Relaxed structures: I-42d AgAlS2(101) on I-42d CdSnP2(100)

2 cells of AgAlS2(101) on 1 of CdSnP2(100), with [010] along [010]; the film is strained by +3.6% and −1.6% in the plane and −1.3% along its normal. The learned potential PET-MAD placed the film on the substrate, for up to three pairs of terminations. DFT then relaxed up to 6 Å on each side of the interface, with the rest of the substrate held and the rest of the film rigid, and the same atoms of each slab alone.

The interface (16 Ag, 16 Al, 16 Cd, 32 P, 32 S and 16 Sn atoms), relaxed in r2SCAN+rVV10:
128
Lattice="5.9115 0 0 0 11.5636 0 0 0 57.6" pbc="T T F"
P 3.879 8.161 7.224
P 2.323 9.686 7.302
Sn 3.438 0.091 8.684
Sn 0.063 8.886 8.692
Cd 3.311 6.327 8.903
Cd 5.4 2.183 9.097
P 1.642 1.321 10.091
P 4.406 4.334 10.12
P 1.308 7.211 10.149
P 4.55 10.14 10.358
Sn 2.901 2.884 11.619
Cd 2.915 8.645 11.631
Cd 0.101 0.061 11.728
Sn 5.895 5.75 11.656
P 4.387 1.445 13.13
P 1.478 4.336 13.084
P 4.48 7.227 13.13
P 1.478 10.118 13.177
Sn 2.956 0 14.608
Cd 0 2.891 14.608
Cd 2.956 5.782 14.608
Sn 0 8.673 14.608
P 4.434 10.118 16.039
P 1.524 1.445 16.086
P 4.434 4.336 16.132
P 1.431 7.227 16.086
Cd 0 0 17.564
Sn 2.956 2.891 17.564
Sn 0 5.782 17.564
Cd 2.956 8.673 17.564
P 4.387 1.445 19.042
P 1.478 4.336 18.995
P 4.48 7.227 19.042
P 1.478 10.118 19.088
Sn 2.956 0 20.519
Cd 0 2.891 20.519
Cd 2.956 5.782 20.519
Sn 0 8.673 20.519
P 1.524 1.445 21.997
P 4.434 4.336 22.044
P 1.431 7.227 21.997
P 4.434 10.118 21.951
Cd 0 0 23.475
Sn 2.956 2.891 23.475
Sn 0 5.782 23.475
Cd 2.956 8.673 23.475
P 1.478 4.336 24.907
P 4.387 1.445 24.953
P 4.48 7.227 24.953
P 1.478 10.118 24.999
Cd 5.898 2.904 26.369
Sn 0.045 8.66 26.427
Cd 2.926 5.799 26.458
Sn 2.949 11.542 26.457
P 1.52 1.522 27.847
P 4.508 4.382 27.876
P 4.509 10.102 27.899
P 1.435 7.272 28.007
Cd 5.649 0.431 29.219
Sn 2.983 2.998 29.306
Cd 3.299 8.432 29.388
Sn 5.658 6.011 29.459
P 1.726 4.835 30.628
P 3.873 1.241 30.755
Ag 3.654 6.338 31.254
Ag 2.21 11.459 31.801
S 3.649 9.206 31.995
Ag 5.717 1.715 32.213
S 0.731 4.017 32.311
Ag 2.304 7.676 33.419
S 0.507 11.291 33.616
S 3.622 5.467 33.687
Al 4.867 9.625 33.851
Al 2.091 3.889 34.113
S 3.242 2.002 34.476
S 0.195 7.871 34.603
Al 2.035 0.273 35.228
Al 5.072 5.998 35.297
S 3.526 10.17 35.61
S 0.573 4.306 35.737
Ag 4.878 2.342 36.382
Ag 2.027 8.251 36.432
S 0.859 0.713 37.095
S 3.815 6.495 37.095
Ag 2.056 4.725 37.712
Ag 5.011 10.506 37.712
S 3.539 2.809 38.539
S 0.583 8.59 38.539
Al 2.058 1.153 38.949
Al 5.014 6.934 38.949
S 0.31 5.132 39.552
S 3.266 10.914 39.552
Al 5.015 3.334 40.167
Al 2.059 9.116 40.167
S 0.576 1.669 40.572
S 3.532 7.451 40.572
Ag 2.054 5.529 41.392
Ag 5.01 11.311 41.392
S 3.815 3.769 42.019
S 0.859 9.551 42.019
Ag 2.056 1.999 42.636
Ag 5.011 7.781 42.636
S 3.539 0.083 43.463
S 0.583 5.865 43.463
Al 5.014 4.209 43.873
Al 2.058 9.991 43.873
S 0.31 2.406 44.476
S 3.266 8.188 44.476
Al 5.015 0.608 45.09
Al 2.059 6.39 45.09
S 3.532 4.726 45.495
S 0.576 10.508 45.495
Ag 2.029 2.803 46.391
Ag 4.985 8.585 46.391
S 3.822 1.046 46.934
S 0.866 6.828 46.934
Ag 4.913 5.206 47.602
Ag 1.957 10.988 47.602
S 0.461 3.212 48.378
S 3.417 8.994 48.378
Al 4.983 1.425 48.856
Al 2.027 7.207 48.856
Al 2.411 3.515 49.376
Al 5.366 9.297 49.376
S 3.307 5.509 49.553
S 0.351 11.291 49.553
S 3.455 1.914 50.377
S 0.499 7.696 50.377

The strained slab of I-42d AgAlS2(101) alone (16 Ag, 16 Al and 32 S atoms), relaxed in r2SCAN+rVV10:
64
Lattice="5.9115 0 0 0 11.5636 0 0 0 32" pbc="T T F"
S 1.115 3.385 6.771
S 4.071 9.167 6.771
Ag 5.165 4.757 7.188
Ag 2.209 10.539 7.188
Ag 5.289 2.068 8.045
Ag 2.333 7.85 8.044
S 3.416 5.608 8.538
S 0.46 11.389 8.538
Al 1.963 3.843 8.755
Al 4.919 9.624 8.755
S 3.22 2.069 9.44
S 0.265 7.851 9.44
Al 2.054 0.254 10.107
Al 5.009 6.036 10.107
S 0.58 4.382 10.501
S 3.536 10.163 10.501
Ag 4.966 2.45 11.283
Ag 2.01 8.231 11.283
S 0.857 0.727 11.95
S 3.812 6.509 11.95
Ag 2.053 4.739 12.566
Ag 5.009 10.52 12.566
S 3.537 2.823 13.393
S 0.581 8.604 13.393
Al 2.056 1.167 13.804
Al 5.012 6.948 13.804
S 0.308 5.146 14.407
S 3.264 10.928 14.407
Al 5.013 3.348 15.021
Al 2.057 9.13 15.021
S 0.574 1.683 15.426
S 3.53 7.465 15.426
Ag 2.051 5.543 16.247
Ag 5.007 11.325 16.247
S 3.812 3.783 16.873
S 0.857 9.565 16.873
Ag 2.053 2.013 17.49
Ag 5.009 7.795 17.49
S 3.537 0.097 18.317
S 0.581 5.879 18.317
Al 5.012 4.223 18.727
Al 2.056 10.005 18.727
S 0.308 2.42 19.33
S 3.264 8.202 19.33
Al 5.013 0.622 19.945
Al 2.057 6.404 19.945
S 3.53 4.74 20.35
S 0.574 10.521 20.35
Ag 2.027 2.817 21.246
Ag 4.983 8.599 21.246
S 3.819 1.06 21.789
S 0.864 6.842 21.789
Ag 4.911 5.22 22.456
Ag 1.955 11.002 22.456
S 0.459 3.226 23.233
S 3.415 9.008 23.233
Al 4.981 1.439 23.71
Al 2.025 7.221 23.71
Al 2.408 3.529 24.231
Al 5.364 9.311 24.231
S 3.305 5.523 24.408
S 0.349 11.305 24.408
S 3.453 1.928 25.232
S 0.497 7.71 25.232

The interface (16 Ag, 16 Al, 16 Cd, 32 P, 32 S and 16 Sn atoms), relaxed in r2SCAN+rVV10:
128
Lattice="5.9115 0 0 0 11.5636 0 0 0 56" pbc="T T F"
P 3.879 8.161 6.594
P 2.323 9.686 6.672
Sn 3.438 0.091 8.054
Sn 0.063 8.886 8.063
Cd 3.311 6.327 8.273
Cd 5.4 2.183 8.467
P 1.642 1.321 9.462
P 4.406 4.334 9.491
P 1.308 7.211 9.52
P 4.55 10.14 9.728
Sn 2.901 2.884 10.989
Sn 5.895 5.75 11.026
Cd 2.915 8.645 11.001
Cd 0.101 0.061 11.098
P 4.387 1.445 12.5
P 1.478 4.336 12.454
P 4.48 7.227 12.5
P 1.478 10.118 12.547
Sn 2.956 0 13.978
Cd 0 2.891 13.978
Cd 2.956 5.782 13.978
Sn 0 8.673 13.978
P 4.434 10.118 15.41
P 1.524 1.445 15.456
P 4.434 4.336 15.502
P 1.431 7.227 15.456
Cd 0 0 16.934
Sn 2.956 2.891 16.934
Sn 0 5.782 16.934
Cd 2.956 8.673 16.934
P 4.387 1.445 18.412
P 1.478 4.336 18.365
P 4.48 7.227 18.412
P 1.478 10.118 18.458
Sn 2.956 0 19.89
Cd 0 2.891 19.89
Cd 2.956 5.782 19.89
Sn 0 8.673 19.89
P 4.434 10.118 21.321
P 1.524 1.445 21.368
P 4.434 4.336 21.414
P 1.431 7.227 21.368
Cd 0 0 22.845
Sn 2.956 2.891 22.845
Sn 0 5.782 22.845
Cd 2.956 8.673 22.845
P 4.387 1.445 24.323
P 1.478 4.336 24.277
P 4.48 7.227 24.323
P 1.478 10.118 24.37
Cd 0.057 2.833 25.788
Cd 2.879 5.853 25.769
Sn 0.014 8.668 25.815
Sn 2.966 11.538 25.812
P 4.484 4.43 27.093
P 1.474 1.331 27.301
P 1.309 7.145 27.349
P 4.489 10.137 27.305
Sn 2.984 2.985 28.437
Cd 2.929 8.557 28.568
Sn 5.63 5.788 28.895
Cd 5.731 0.182 28.964
P 1.768 4.627 29.887
P 4.293 1.841 30.183
S 3.787 8.825 30.914
Al 4.971 6.934 31.324
S 1.238 3.225 31.419
S 1.067 11.076 31.527
Al 2.537 1.269 31.555
S 3.936 5.202 32.185
Al 5.01 3.255 32.438
Al 2.135 9.248 32.425
S 0.725 7.52 32.737
S 3.722 1.616 33.408
Ag 5.332 11.191 33.549
Ag 2.019 5.569 33.885
S 3.304 9.589 34.315
S 0.33 3.779 34.387
Ag 5.16 7.815 34.892
Ag 1.938 2.086 35.228
S 0.606 0.005 35.799
S 3.644 5.912 35.851
Al 5.083 4.191 36.242
Al 2.128 9.973 36.242
S 3.876 2.389 36.845
S 0.92 8.17 36.845
Al 5.083 0.591 37.46
Al 2.127 6.372 37.46
S 0.654 4.708 37.865
S 3.61 10.49 37.865
Ag 2.132 2.785 38.686
Ag 5.088 8.567 38.686
S 0.371 1.026 39.312
S 3.327 6.808 39.312
Ag 5.086 5.037 39.929
Ag 2.13 10.819 39.929
S 3.603 3.122 40.756
S 0.647 8.903 40.756
Al 5.083 1.466 41.166
Al 2.128 7.247 41.166
S 0.92 5.445 41.769
S 3.876 11.227 41.769
Al 2.127 3.647 42.383
Al 5.083 9.429 42.383
S 0.654 1.982 42.788
S 3.61 7.764 42.788
Ag 2.132 0.06 43.609
Ag 5.088 5.842 43.609
S 3.327 4.082 44.236
S 0.371 9.864 44.236
Ag 5.124 2.351 44.88
Ag 2.168 8.132 44.88
S 3.6 0.43 45.671
S 0.645 6.212 45.671
Al 2.127 4.56 46.078
Al 5.082 10.341 46.078
S 0.954 2.74 46.731
S 3.91 8.521 46.731
Al 2.222 0.976 47.423
Al 5.178 6.757 47.423
S 3.732 4.983 47.639
S 0.776 10.765 47.639
Ag 4.786 2.724 48.121
Ag 1.831 8.506 48.121
Ag 4.895 0.025 48.946
Ag 1.939 5.807 48.946
S 3.066 1.422 49.412
S 0.111 7.204 49.412

The strained slab of I-42d AgAlS2(101) alone (16 Ag, 16 Al and 32 S atoms), relaxed in r2SCAN+rVV10:
64
Lattice="5.9115 0 0 0 11.5636 0 0 0 32" pbc="T T F"
S 0.739 2.882 6.77
S 3.697 8.664 6.769
S 3.84 5.07 7.593
S 0.885 10.852 7.59
Al 1.784 1.281 7.771
Al 4.741 7.063 7.77
Al 5.119 3.371 8.288
Al 2.165 9.153 8.287
S 3.742 1.571 8.758
S 0.788 7.354 8.757
Ag 2.246 5.352 9.558
Ag 5.202 11.133 9.556
S 0.361 3.758 10.216
S 3.317 9.54 10.216
Ag 2.168 2.01 10.722
Ag 5.125 7.792 10.721
S 0.669 0.101 11.652
S 3.625 5.883 11.652
Al 5.075 4.199 12.062
Al 2.119 9.981 12.062
S 3.868 2.396 12.665
S 0.912 8.178 12.665
Al 5.075 0.598 13.279
Al 2.119 6.38 13.279
S 0.646 4.716 13.684
S 3.602 10.498 13.684
Ag 2.124 2.793 14.505
Ag 5.08 8.575 14.505
S 0.363 1.034 15.131
S 3.319 6.816 15.131
Ag 5.078 5.045 15.748
Ag 2.122 10.827 15.748
S 3.594 3.129 16.575
S 0.639 8.911 16.575
Al 5.075 1.473 16.985
Al 2.119 7.255 16.985
S 0.912 5.453 17.588
S 3.868 11.234 17.588
Al 2.119 3.655 18.203
Al 5.075 9.436 18.203
S 0.646 1.99 18.608
S 3.602 7.772 18.608
Ag 2.124 0.068 19.429
Ag 5.08 5.849 19.429
S 3.319 4.09 20.055
S 0.363 9.872 20.055
Ag 5.116 2.358 20.7
Ag 2.16 8.14 20.7
S 3.592 0.438 21.49
S 0.637 6.22 21.49
Al 2.118 4.567 21.897
Al 5.074 10.349 21.897
S 0.946 2.748 22.55
S 3.902 8.529 22.55
Al 2.214 0.983 23.242
Al 5.17 6.765 23.242
S 3.723 4.991 23.459
S 0.768 10.773 23.459
Ag 4.778 2.732 23.94
Ag 1.822 8.513 23.94
Ag 4.887 0.033 24.765
Ag 1.931 5.814 24.765
S 3.058 1.429 25.231
S 0.102 7.211 25.231
